Relaxed structures from a DFT study of an O vacancy holding one H in amorphous In-Ga-Zn oxide (In:Ga:Zn = 2:3:1)

They can include metastable forms and reference structures, such as a clean host or a free molecule. Learned potentials proposed many of the starting structures, and made any amorphous part.

A periodic cell (Ga36HIn24O101Zn12, charge -1), relaxed in HSE06:
174
Lattice="13.0269 0 0 0 13.0269 0 0 0 13.0269" pbc="T T T"
Ga 9.725 0.111 0.04
O 0.807 0.537 0.025
Ga 9.572 8.803 0.15
O 6.468 6.343 0.185
Ga 3.886 9.735 0.236
O 11.297 9.625 0.374
O 3.217 8 0.566
O 5.53 10.666 0.68
O 3.285 0.206 0.867
Ga 1.959 11.93 0.867
O 8.422 12.104 0.892
In 4.285 3.959 1.117
O 5.972 2.609 1.209
In 10.015 3.345 1.207
Ga 4.883 12.386 1.21
O 12.066 2.902 1.434
O 2.43 3.099 1.407
Ga 12.602 4.755 1.417
O 0.575 6.351 1.351
Zn 6.86 9.222 1.365
O 10.673 0.472 1.682
In 12.678 0.816 1.811
O 9.372 8.151 1.853
O 3.31 10.881 1.861
O 0.411 11.719 1.857
Ga 6.567 6.23 2.022
In 12.37 9.961 2.144
O 10.818 5.144 2.185
Zn 3.835 7.418 2.273
O 6.168 0.001 2.498
O 5.874 7.923 2.482
O 5.272 5.024 2.646
O 8.147 5.543 2.567
Ga 7.733 11.948 2.587
Ga 6.727 1.822 2.673
O 8.586 2.494 2.66
Ga 9.705 6.57 2.758
O 2.86 5.952 3.05
O 0.902 8.961 2.998
O 7.556 10.142 3.03
Ga 1.685 3.005 3.062
O 0.482 4.383 3.208
O 1.004 1.304 3.333
In 1.025 6.865 3.372
O 10.832 10.164 3.522
In 10.081 1.106 3.636
In 2.578 10.264 3.658
Ga 9.139 9.403 3.791
O 3.561 8.448 3.911
H 11.604 12.814 3.883
Ga 4.027 4.979 4.05
O 12.14 6.608 4.037
O 8.583 12.765 3.958
In 7.996 4.04 4.149
Zn 5.518 9.204 4.083
O 6.221 2.724 4.189
O 3.164 3.327 4.229
In 11.76 4.551 4.314
O 9.518 7.649 4.314
O 11.248 2.494 4.607
O 4.608 10.846 4.555
O 9.798 4.844 4.933
O 1.279 11.191 4.931
Zn 11.588 11.251 4.954
In 0.938 0.214 5.14
Zn 11.441 7.957 5.103
O 3.336 0.393 5.245
O 7.165 5.547 5.28
O 8.536 2.33 5.537
O 8.753 10.162 5.55
O 4.303 5.849 5.639
O 1.588 7.144 5.58
Ga 3.4 7.68 5.617
Ga 4.746 12.293 5.623
Ga 3.188 2.15 5.661
Zn 9.017 6.389 5.928
O 5.275 8.256 5.938
O 6.391 0.029 6.028
O 1.392 2.007 6.146
O 12.044 9.57 6.051
In 8.488 12.309 6.056
In 6.611 2.099 6.193
O 12.316 12.557 6.22
Ga 6.244 6.666 6.335
In 10.217 3.137 6.39
O 12.159 4.339 6.599
O 2.951 9.215 6.683
In 1.003 9.98 6.66
O 4.54 2.651 6.838
O 10.721 7.178 6.775
O 1.994 4.524 7
O 7.776 7.549 6.968
Ga 7.978 9.326 7.019
Ga 0.586 3.333 7.129
Ga 1.462 6.278 7.188
Ga 4.731 9.684 7.212
Ga 10.829 13.017 7.219
O 6.496 10.345 7.306
O 4.296 11.607 7.38
In 4.043 4.8 7.574
O 9.433 4.641 7.726
O 10.909 1.746 7.789
O 5.871 5.767 7.927
In 11.051 8.905 7.89
O 1.28 11.616 7.947
O 3.094 6.698 8
O 7.018 2.735 8.182
In 11.251 5.723 8.169
O 0.193 6.667 8.406
O 9.187 9.634 8.426
O 8.133 12.621 8.406
Zn 6.217 11.878 8.522
Ga 2.956 12.132 8.535
O 2.912 0.976 8.649
O 12.939 9.422 8.617
Ga 4.556 1.932 8.673
O 11.156 11.883 8.75
O 0.419 2.873 8.881
Ga 8.164 4.019 8.866
O 4.797 8.885 8.921
O 5.597 0.595 9.249
Ga 12.918 11.533 9.184
O 4.12 3.593 9.286
Zn 11.093 2.553 9.523
O 10.807 7.416 9.535
Ga 3.568 7.642 9.485
Ga 1.48 1.586 9.621
Ga 6.352 6.359 9.592
In 7.587 1.152 9.7
In 9.24 11.408 9.705
Ga 0.335 7.951 9.753
O 9.129 2.723 9.916
O 11.473 4.668 9.955
O 0.468 0.116 10.08
O 7.182 7.913 10.144
O 3.194 11.301 10.083
O 7.604 5.173 10.209
Zn 9.136 8.29 10.196
O 2.109 8.482 10.251
O 6.778 10.871 10.287
O 4.635 6.384 10.409
Ga 5.934 9.276 10.375
O 1.663 5.394 10.939
Ga 1.995 10.273 10.885
O 0.122 10.652 10.876
In 0.154 3.886 10.999
O 10.08 9.975 10.988
In 3.408 4.286 11.076
O 11.923 2.17 11.214
O 1.856 2.547 11.164
O 8.622 12.77 11.237
O 6.951 2.418 11.306
In 11.242 6.271 11.411
O 12.94 7.553 11.485
Ga 12.617 0.57 11.657
Ga 8.648 3.032 11.679
O 4.793 8.91 11.759
Ga 11.574 10.575 11.854
O 9.544 7.3 12.037
Zn 8.034 5.986 12.173
O 11.277 12.402 12.171
O 4.229 2.761 12.306
In 7.172 11.504 12.279
Zn 4.801 7.006 12.4
Ga 5.79 1.821 12.551
O 9.161 4.487 12.622
O 12.297 4.92 12.593
In 1.594 6.648 12.645
O 2.319 10.563 12.634
O 5.784 0.029 12.69
O 7.925 9.542 12.848
Zn 2.478 1.756 12.947
O 9.346 1.885 12.893
O 3.6 5.454 12.852

A periodic cell (Ga36HIn24O101Zn12, charge +1), relaxed in r2SCAN:
174
Lattice="13.0269 0 0 0 13.0269 0 0 0 13.0269" pbc="T T T"
O 0.822 0.562 0.092
O 6.45 6.285 0.107
Ga 9.579 8.887 0.121
Ga 3.893 9.812 0.253
Ga 9.915 0.075 0.419
O 11.317 9.686 0.511
O 3.163 8.103 0.57
O 5.554 10.75 0.67
O 3.298 0.305 0.917
Ga 1.959 12.023 0.901
O 8.462 12.099 0.932
In 4.324 4.063 1.099
O 5.986 2.663 1.209
In 10.055 3.428 1.219
Ga 4.881 12.456 1.211
O 2.432 3.244 1.35
Zn 6.821 9.258 1.302
O 0.588 6.391 1.377
O 12.079 2.927 1.508
Ga 12.65 4.787 1.458
In 12.739 0.914 1.925
Ga 6.569 6.308 1.934
O 9.378 8.293 1.892
O 3.329 10.937 1.862
O 0.484 11.806 2.031
O 10.756 0.385 2.065
O 10.845 5.193 2.225
Zn 3.794 7.45 2.233
In 12.335 10.096 2.334
O 8.197 5.663 2.427
O 5.834 7.96 2.388
O 6.181 0.038 2.525
Ga 7.682 11.903 2.595
Ga 6.694 1.858 2.667
O 8.546 2.577 2.664
O 5.4 5.028 2.686
Ga 9.769 6.67 2.713
Ga 1.776 3.138 3.043
O 2.895 5.935 3.007
O 0.87 8.982 3.093
O 7.462 10.105 3.058
O 1.191 1.414 3.273
O 0.493 4.443 3.269
In 1.019 6.86 3.413
In 2.596 10.217 3.63
Ga 9.111 9.373 3.736
O 10.758 10.267 3.676
In 9.808 1.24 3.791
O 3.601 8.415 3.918
In 7.885 4.251 3.969
Ga 4.1 5.05 4.047
Zn 5.581 9.211 4.045
O 8.632 12.584 3.977
O 12.108 6.628 4.106
O 6.343 2.772 4.243
O 3.251 3.389 4.225
O 9.514 7.627 4.331
In 11.734 4.55 4.366
O 4.634 10.822 4.54
O 11.29 2.406 4.638
O 12.18 12.906 4.822
In 1.235 0.148 4.949
H 11.889 0.807 5.007
O 9.706 4.662 4.966
O 3.406 0.464 5.127
Zn 11.421 8.024 5.138
O 1.489 11.148 5.063
O 7.186 5.675 5.232
Zn 11.052 11.297 5.364
O 1.594 7.153 5.596
Ga 3.422 7.687 5.636
O 8.712 10.1 5.578
Ga 4.7 12.279 5.577
O 8.714 1.715 5.703
Ga 3.22 2.212 5.653
O 4.337 5.891 5.66
O 5.327 8.309 5.941
O 6.295 0.063 6.001
Zn 9.04 6.354 5.96
In 8.174 12.16 6.002
O 1.434 1.938 6.137
O 11.97 9.653 6.145
In 6.704 2.109 6.207
In 10.201 3.025 6.435
Ga 6.243 6.699 6.367
O 12.151 4.264 6.601
In 1 9.897 6.678
O 4.59 2.637 6.84
O 10.726 7.159 6.791
O 2.972 9.168 6.759
O 2.006 4.48 6.984
Ga 0.605 3.264 7.112
O 7.788 7.509 7.073
Ga 7.972 9.285 7.088
Ga 1.475 6.241 7.19
Ga 4.75 9.695 7.197
O 6.541 10.451 7.299
O 4.241 11.613 7.343
Ga 10.469 12.856 7.447
In 4.064 4.774 7.586
O 9.466 4.597 7.709
O 10.959 1.576 7.784
O 1.081 11.733 7.811
O 5.901 5.729 7.923
O 3.1 6.664 8.019
In 11.077 8.864 7.984
O 7.148 2.735 8.157
In 11.276 5.681 8.184
O 8.566 12.676 8.162
O 0.202 6.642 8.409
Ga 2.801 12.112 8.412
O 9.175 9.577 8.503
Zn 5.983 11.808 8.616
O 2.91 0.941 8.664
Ga 4.545 1.89 8.659
O 13.025 9.383 8.663
O 0.38 2.807 8.872
Ga 8.257 4.01 8.934
O 4.864 8.876 8.905
O 11.147 11.757 8.865
O 5.698 0.588 9.15
Ga 12.924 11.498 9.249
O 4.146 3.551 9.293
Zn 11.223 2.464 9.486
Ga 3.599 7.651 9.469
In 7.696 1.118 9.595
Ga 6.385 6.346 9.581
O 10.785 7.373 9.57
Ga 1.479 1.564 9.656
Ga 0.397 7.884 9.792
In 9.192 11.283 9.777
O 9.25 2.672 9.906
O 3.103 11.166 9.882
O 11.496 4.642 9.982
O 0.482 0.081 10.147
O 7.663 5.192 10.212
O 7.195 7.898 10.184
O 6.778 10.887 10.232
Zn 9.13 8.195 10.26
O 4.66 6.379 10.395
O 2.155 8.414 10.354
Ga 5.967 9.264 10.401
O 1.649 5.415 10.939
Ga 1.993 10.24 10.911
O 0.122 10.625 10.94
In 0.166 3.883 11.054
In 3.43 4.352 11.057
O 10.086 9.907 11.149
O 8.536 12.78 11.059
O 1.878 2.548 11.176
O 11.927 2.155 11.255
O 7.07 2.376 11.287
In 11.229 6.244 11.455
O 12.92 7.557 11.516
Ga 12.626 0.564 11.727
Ga 8.806 2.848 11.699
O 4.813 8.953 11.782
Ga 11.61 10.564 11.959
O 9.53 7.274 12.132
Zn 8.05 5.889 12.159
O 4.282 2.849 12.289
In 7.185 11.596 12.268
O 11.294 12.4 12.336
Zn 4.811 7.059 12.369
Ga 5.84 1.9 12.52
O 9.212 4.4 12.572
O 2.388 10.718 12.603
O 5.793 0.102 12.697
O 12.273 4.89 12.652
In 1.612 6.714 12.653
O 7.899 9.595 12.814
O 3.598 5.557 12.85
Zn 2.508 1.827 12.964
O 9.474 1.788 13.024

A periodic cell (Ga36HIn24O101Zn12, charge +1), relaxed in HSE06:
174
Lattice="13.0269 0 0 0 13.0269 0 0 0 13.0269" pbc="T T T"
O 0.812 0.564 0.09
O 6.499 6.321 0.143
Ga 9.575 8.839 0.179
Ga 3.887 9.78 0.25
Ga 9.937 0.082 0.47
O 11.294 9.669 0.498
O 3.197 8.056 0.576
O 5.539 10.727 0.666
O 3.304 0.248 0.888
Ga 1.963 11.981 0.912
O 8.468 12.126 0.952
In 4.328 4.028 1.07
O 5.971 2.649 1.173
In 10.033 3.428 1.223
Ga 4.904 12.439 1.185
Zn 6.822 9.272 1.323
O 2.459 3.205 1.351
O 0.596 6.37 1.365
O 12.055 2.917 1.485
Ga 12.624 4.785 1.454
In 12.737 0.923 1.908
O 9.357 8.226 1.922
O 3.311 10.895 1.872
Ga 6.595 6.266 1.973
O 0.457 11.798 1.995
O 10.764 0.387 2.116
O 10.841 5.182 2.226
Zn 3.842 7.422 2.252
In 12.333 10.092 2.311
O 5.878 7.942 2.426
O 6.183 0.042 2.504
O 8.177 5.586 2.538
O 8.528 2.556 2.629
O 5.317 5.058 2.635
Ga 7.704 11.942 2.624
Ga 6.659 1.879 2.655
Ga 9.734 6.602 2.776
Ga 1.776 3.114 3.029
O 2.867 5.961 3.044
O 7.503 10.139 3.05
O 0.861 8.993 3.08
O 0.488 4.405 3.23
O 1.18 1.394 3.265
In 1.024 6.885 3.39
In 2.599 10.2 3.641
O 10.747 10.278 3.63
Ga 9.124 9.348 3.713
In 9.784 1.279 3.806
O 3.609 8.419 3.925
Ga 4.078 5.039 4.04
In 7.974 4.12 4.108
O 12.158 6.616 4.116
Zn 5.576 9.193 4.061
O 8.583 12.654 4.053
O 6.248 2.777 4.206
O 3.223 3.39 4.228
O 9.543 7.628 4.349
In 11.79 4.549 4.369
O 4.654 10.809 4.599
O 11.287 2.397 4.653
O 12.214 12.904 4.922
In 1.247 0.158 4.953
H 11.887 0.8 5.031
O 9.806 4.769 4.953
O 3.411 0.47 5.145
O 1.513 11.161 5.057
Zn 11.442 7.991 5.155
O 7.213 5.583 5.295
Zn 11.063 11.287 5.317
O 8.604 2.219 5.485
O 1.608 7.15 5.601
Ga 3.426 7.679 5.638
O 8.693 10.039 5.563
Ga 4.703 12.292 5.597
Ga 3.222 2.22 5.651
O 4.345 5.877 5.652
O 6.306 0.083 5.991
Zn 9.051 6.364 5.977
O 5.335 8.284 5.95
In 8.088 12.018 6.027
O 1.443 1.952 6.129
O 11.989 9.656 6.13
In 6.651 2.131 6.189
In 10.232 3.109 6.43
Ga 6.244 6.654 6.356
O 12.182 4.282 6.601
O 2.974 9.181 6.739
In 1.008 9.922 6.671
O 10.742 7.178 6.82
O 4.574 2.645 6.851
O 2.013 4.49 7.021
Ga 0.62 3.27 7.115
O 7.773 7.484 7.076
Ga 7.966 9.247 7.094
Ga 1.486 6.254 7.194
Ga 4.756 9.702 7.164
O 6.566 10.471 7.27
O 4.25 11.619 7.368
Ga 10.419 12.882 7.394
In 4.06 4.79 7.601
O 9.497 4.625 7.74
O 10.864 1.605 7.752
O 1.099 11.724 7.825
O 5.886 5.73 7.93
O 3.113 6.682 8.011
In 11.083 8.886 7.975
O 7.177 2.729 8.136
O 8.537 12.688 8.123
In 11.297 5.71 8.205
O 0.221 6.66 8.414
Ga 2.805 12.119 8.434
O 9.184 9.594 8.471
O 13.013 9.404 8.649
O 2.887 0.949 8.673
Ga 4.516 1.894 8.667
Zn 5.946 11.79 8.669
O 0.342 2.776 8.848
O 11.142 11.792 8.799
Ga 8.269 4.008 8.931
O 4.867 8.919 8.892
O 5.686 0.605 9.133
Ga 12.904 11.503 9.235
O 4.136 3.559 9.296
Zn 11.211 2.46 9.468
Ga 3.617 7.679 9.453
In 7.681 1.129 9.568
Ga 6.395 6.354 9.574
O 10.82 7.411 9.58
Ga 1.443 1.558 9.655
In 9.207 11.311 9.728
Ga 0.404 7.914 9.781
O 9.244 2.675 9.916
O 3.092 11.229 9.935
O 11.518 4.68 9.992
O 0.456 0.074 10.147
O 7.659 5.191 10.201
O 7.211 7.909 10.164
O 6.762 10.877 10.248
Zn 9.155 8.233 10.279
O 2.161 8.456 10.299
O 4.674 6.415 10.381
Ga 5.966 9.252 10.406
Ga 1.977 10.258 10.911
O 0.099 10.629 10.929
O 1.638 5.382 10.986
O 8.514 12.775 11.003
In 0.136 3.876 11.081
In 3.399 4.309 11.06
O 10.09 9.951 11.082
O 11.929 2.143 11.23
O 1.847 2.544 11.166
O 7.07 2.349 11.28
In 11.278 6.291 11.449
O 12.973 7.563 11.514
Ga 12.616 0.558 11.731
Ga 8.798 2.817 11.707
O 4.818 8.934 11.782
Ga 11.582 10.567 11.952
Zn 8.064 5.879 12.15
O 9.559 7.277 12.128
O 4.263 2.798 12.262
In 7.228 11.594 12.265
Zn 4.846 7.029 12.366
O 11.293 12.399 12.365
Ga 5.832 1.871 12.496
O 9.155 4.362 12.603
O 2.362 10.664 12.621
O 5.818 0.075 12.682
O 12.237 4.896 12.653
In 1.64 6.691 12.668
O 3.631 5.517 12.821
O 7.939 9.614 12.848
Zn 2.506 1.791 12.957
O 9.512 1.774 13.018

A periodic cell (Ga36HIn24O101Zn12, charge +1), relaxed in r2SCAN:
174
Lattice="13.0269 0 0 0 13.0269 0 0 0 13.0269" pbc="T T T"
O 9.475 1.76 0.033
O 6.464 6.302 0.1
Ga 9.556 8.828 0.146
Ga 3.908 9.78 0.19
Ga 9.935 0.045 0.42
O 11.279 9.632 0.394
O 3.202 8.06 0.527
O 5.566 10.712 0.614
Ga 2.001 11.977 0.841
O 3.328 0.263 0.871
O 8.503 12.063 0.957
In 4.299 3.998 1.143
Ga 4.916 12.411 1.198
O 6.018 2.63 1.281
In 10.029 3.37 1.286
Zn 6.809 9.256 1.289
O 2.424 3.124 1.391
Ga 12.667 4.76 1.417
O 0.583 6.386 1.35
O 12.087 2.898 1.456
In 12.815 0.903 1.78
O 3.358 10.907 1.817
Ga 6.539 6.276 1.928
O 9.314 8.201 1.876
O 0.487 11.778 1.906
O 10.861 0.292 2.05
O 10.847 5.156 2.208
Zn 3.8 7.464 2.228
In 12.377 10.043 2.177
O 8.161 5.596 2.425
O 5.84 7.947 2.391
O 6.207 13.014 2.534
Ga 7.743 11.907 2.635
Ga 6.784 1.785 2.707
O 5.365 5.006 2.701
Ga 9.736 6.589 2.711
O 8.646 2.467 2.793
O 2.889 5.95 3.003
O 0.907 8.987 2.985
Ga 1.723 3.042 3.073
O 7.467 10.102 3.062
O 0.504 4.415 3.214
O 1.035 1.346 3.37
In 1.036 6.892 3.369
O 10.732 10.194 3.425
Ga 9.109 9.28 3.636
In 2.57 10.297 3.61
In 10.108 1.058 3.859
O 3.566 8.466 3.88
In 7.889 4.208 3.978
O 12.132 6.622 4.044
Zn 5.537 9.25 4.016
O 8.629 12.674 4.034
Ga 4.047 5.024 4.055
O 3.194 3.353 4.249
O 6.38 2.73 4.258
In 11.747 4.574 4.288
O 9.502 7.562 4.308
O 4.583 10.869 4.517
O 11.281 2.51 4.638
O 9.711 4.723 4.939
O 1.272 11.174 4.932
In 0.864 0.165 5.137
Zn 11.395 7.896 5.159
Zn 10.997 10.972 5.162
O 3.231 0.406 5.257
O 7.142 5.544 5.308
O 11.772 12.771 5.426
O 8.93 10.076 5.507
O 4.298 5.906 5.645
O 1.567 7.228 5.579
Ga 3.409 7.734 5.602
Ga 4.662 12.332 5.56
Ga 3.096 2.167 5.683
O 6.274 0.116 5.927
O 5.308 8.314 5.89
O 8.64 1.875 5.981
Zn 8.996 6.32 5.987
O 11.98 9.532 6.085
In 8.177 12.118 6.089
O 1.297 1.996 6.152
In 6.507 2.167 6.257
Ga 6.203 6.692 6.332
In 10.3 3.207 6.422
O 12.152 4.393 6.598
In 0.994 9.905 6.594
O 2.986 9.257 6.68
H 8.797 1.417 6.828
O 10.661 7.173 6.819
O 4.47 2.672 6.852
O 1.975 4.544 6.985
O 7.755 7.523 6.987
Ga 8.031 9.28 6.979
Ga 0.564 3.358 7.136
Ga 4.786 9.74 7.141
O 6.604 10.465 7.114
Ga 10.753 12.931 7.081
Ga 1.455 6.311 7.172
O 4.314 11.642 7.351
In 4.023 4.829 7.598
O 10.905 1.645 7.721
O 9.428 4.651 7.73
O 1.098 11.779 7.691
O 5.865 5.776 7.922
O 3.085 6.743 7.984
In 11.07 8.915 7.966
O 7.047 2.769 8.202
In 11.244 5.75 8.23
Ga 2.821 12.143 8.34
O 8.083 12.678 8.258
O 0.185 6.689 8.4
O 9.164 9.628 8.42
Zn 6.132 11.898 8.534
O 2.83 0.984 8.579
O 0.011 9.437 8.605
O 11.18 11.78 8.567
Ga 4.459 1.927 8.697
O 0.325 2.861 8.88
Ga 8.215 4.016 8.938
O 4.871 8.928 8.85
Ga 12.926 11.505 9.137
O 5.552 0.625 9.249
O 4.093 3.602 9.298
Ga 3.612 7.705 9.447
Zn 11.169 2.441 9.472
Ga 1.431 1.58 9.611
Ga 6.378 6.38 9.577
O 10.809 7.458 9.581
In 9.204 11.426 9.607
In 7.548 1.159 9.702
Ga 0.385 7.936 9.768
O 9.21 2.677 9.907
O 3.015 11.258 9.859
O 0.394 0.111 10.04
O 11.46 4.685 9.996
O 7.202 7.936 10.138
O 7.639 5.21 10.215
Zn 9.127 8.298 10.244
O 6.772 10.917 10.214
O 2.146 8.458 10.3
O 4.645 6.413 10.379
Ga 5.969 9.303 10.356
O 1.65 5.413 10.939
Ga 1.952 10.27 10.863
O 0.084 10.668 10.871
In 0.148 3.89 11.019
O 10.065 10.019 10.956
O 1.871 2.544 11.137
In 3.422 4.337 11.089
O 8.576 12.812 11.065
O 11.896 2.156 11.232
O 7.074 2.433 11.37
In 11.25 6.288 11.458
O 12.941 7.594 11.502
Ga 12.607 0.552 11.66
Ga 8.847 2.84 11.721
O 4.799 8.938 11.713
Ga 11.552 10.568 11.864
Zn 8.057 5.858 12.147
O 9.525 7.28 12.095
In 7.25 11.582 12.238
O 4.287 2.81 12.322
O 11.303 12.395 12.32
Zn 4.809 7.037 12.355
Ga 5.863 1.886 12.591
O 9.217 4.381 12.624
O 12.293 4.905 12.625
In 1.618 6.712 12.635
O 2.373 10.657 12.568
O 5.86 0.087 12.719
O 7.925 9.584 12.808
Zn 2.541 1.786 12.909
O 3.611 5.504 12.873
O 0.864 0.542 13.003

A periodic cell (Ga36HIn24O101Zn12, charge +1), relaxed in HSE06:
174
Lattice="13.0269 0 0 0 13.0269 0 0 0 13.0269" pbc="T T T"
O 0.844 0.559 0.017
O 9.485 1.79 0.012
O 6.471 6.331 0.123
Ga 9.537 8.821 0.158
Ga 3.866 9.762 0.217
O 11.267 9.632 0.349
Ga 9.942 0.083 0.413
O 3.172 8.024 0.531
O 5.513 10.727 0.641
O 3.321 0.198 0.879
Ga 1.985 11.922 0.881
O 8.5 12.112 0.917
In 4.3 3.991 1.13
In 10.032 3.421 1.232
Ga 4.952 12.446 1.152
O 5.996 2.637 1.251
Zn 6.793 9.309 1.31
O 2.458 3.095 1.414
Ga 12.648 4.757 1.426
O 0.589 6.356 1.354
O 12.063 2.901 1.466
In 12.798 0.903 1.81
O 3.256 10.804 1.838
Ga 6.531 6.299 1.947
O 9.379 8.226 1.89
O 0.432 11.753 1.889
O 10.839 0.339 2.054
In 12.377 9.979 2.094
O 10.832 5.17 2.217
Zn 3.785 7.456 2.239
O 8.153 5.635 2.449
O 5.825 7.97 2.409
O 6.219 0.025 2.497
Ga 7.756 11.942 2.598
Ga 6.756 1.827 2.694
O 8.609 2.544 2.733
O 5.344 5.019 2.683
Ga 9.731 6.615 2.722
O 2.876 5.939 3.015
O 0.857 8.948 2.995
O 7.537 10.146 3.009
Ga 1.732 3.03 3.08
O 0.493 4.38 3.211
O 1.045 1.33 3.374
In 1.032 6.861 3.377
O 10.809 10.193 3.45
In 2.525 10.242 3.642
Ga 9.137 9.347 3.703
In 9.996 1.193 3.78
O 3.529 8.432 3.909
In 7.888 4.239 3.993
Zn 5.48 9.219 4.049
O 8.63 12.731 3.982
Ga 4.045 5.018 4.053
O 12.154 6.581 4.067
O 3.205 3.345 4.249
O 6.399 2.741 4.271
In 11.739 4.556 4.283
O 9.54 7.603 4.312
O 4.55 10.854 4.509
O 11.251 2.51 4.631
O 9.708 4.734 4.945
O 1.221 11.143 4.945
Zn 11.544 11.025 4.979
In 0.988 0.175 5.157
O 7.147 5.643 5.236
Zn 11.426 7.878 5.161
O 3.275 0.407 5.265
O 8.744 10.052 5.499
O 1.575 7.173 5.589
Ga 3.398 7.692 5.627
Ga 4.691 12.291 5.579
O 11.976 12.772 5.558
Ga 3.14 2.174 5.687
O 4.295 5.872 5.652
O 6.327 0.051 5.91
O 8.651 1.95 5.881
O 5.277 8.288 5.921
Zn 8.996 6.372 5.963
In 8.322 12.105 6.039
O 12.045 9.503 6.087
O 1.35 2.002 6.163
In 6.529 2.09 6.255
Ga 6.202 6.688 6.345
In 10.304 3.231 6.43
H 8.879 1.368 6.625
O 12.164 4.379 6.594
O 2.969 9.223 6.7
In 1.021 9.903 6.671
O 10.673 7.177 6.824
O 4.504 2.654 6.86
O 1.982 4.526 7.021
O 7.744 7.506 7.033
Ga 7.962 9.272 7.008
Ga 10.783 12.95 7.039
Ga 0.572 3.344 7.139
Ga 1.452 6.285 7.188
Ga 4.75 9.709 7.199
O 6.524 10.4 7.215
O 4.277 11.628 7.35
In 4.024 4.821 7.608
O 10.888 1.663 7.702
O 9.452 4.657 7.745
O 1.133 11.753 7.748
O 5.857 5.759 7.92
In 11.055 8.924 7.939
O 3.082 6.721 7.995
O 7.087 2.759 8.165
In 11.248 5.764 8.236
O 8.067 12.649 8.246
O 0.186 6.686 8.406
O 9.168 9.644 8.39
Ga 2.844 12.15 8.396
Zn 6.157 11.881 8.538
O 2.83 0.986 8.62
O 13 9.436 8.613
O 11.186 11.819 8.55
Ga 4.455 1.926 8.701
O 0.315 2.85 8.876
Ga 8.222 4.017 8.928
O 4.822 8.91 8.903
Ga 12.913 11.53 9.148
O 5.569 0.634 9.212
O 4.082 3.598 9.303
Zn 11.165 2.421 9.461
Ga 3.58 7.676 9.47
Ga 1.42 1.591 9.63
Ga 6.368 6.387 9.567
O 10.825 7.486 9.575
In 9.225 11.452 9.562
In 7.563 1.158 9.656
Ga 0.346 7.942 9.77
O 9.21 2.685 9.903
O 3.028 11.272 9.914
O 11.473 4.724 10.006
O 0.396 0.118 10.065
O 7.187 7.942 10.139
O 7.625 5.212 10.194
Zn 9.125 8.327 10.231
O 2.113 8.465 10.28
O 6.733 10.905 10.252
O 4.641 6.406 10.38
Ga 5.937 9.294 10.388
O 10.052 10.06 10.919
Ga 1.937 10.267 10.866
O 0.067 10.675 10.861
In 0.117 3.896 11.042
O 1.635 5.39 10.987
O 8.574 12.819 11.017
In 3.391 4.302 11.097
O 11.9 2.158 11.22
O 1.84 2.549 11.157
O 7.064 2.423 11.334
In 11.25 6.309 11.457
O 12.946 7.577 11.51
Ga 12.617 0.569 11.683
Ga 8.821 2.845 11.704
O 4.794 8.924 11.763
Ga 11.525 10.598 11.839
Zn 8.039 5.882 12.128
O 9.524 7.296 12.079
In 7.275 11.596 12.206
O 4.265 2.779 12.312
O 11.302 12.416 12.322
Zn 4.809 7.017 12.356
Ga 5.858 1.893 12.558
O 9.169 4.386 12.608
O 12.233 4.899 12.64
In 1.615 6.701 12.65
O 2.334 10.628 12.577
O 5.879 0.095 12.684
O 7.926 9.612 12.827
Zn 2.535 1.756 12.936
O 3.624 5.473 12.86
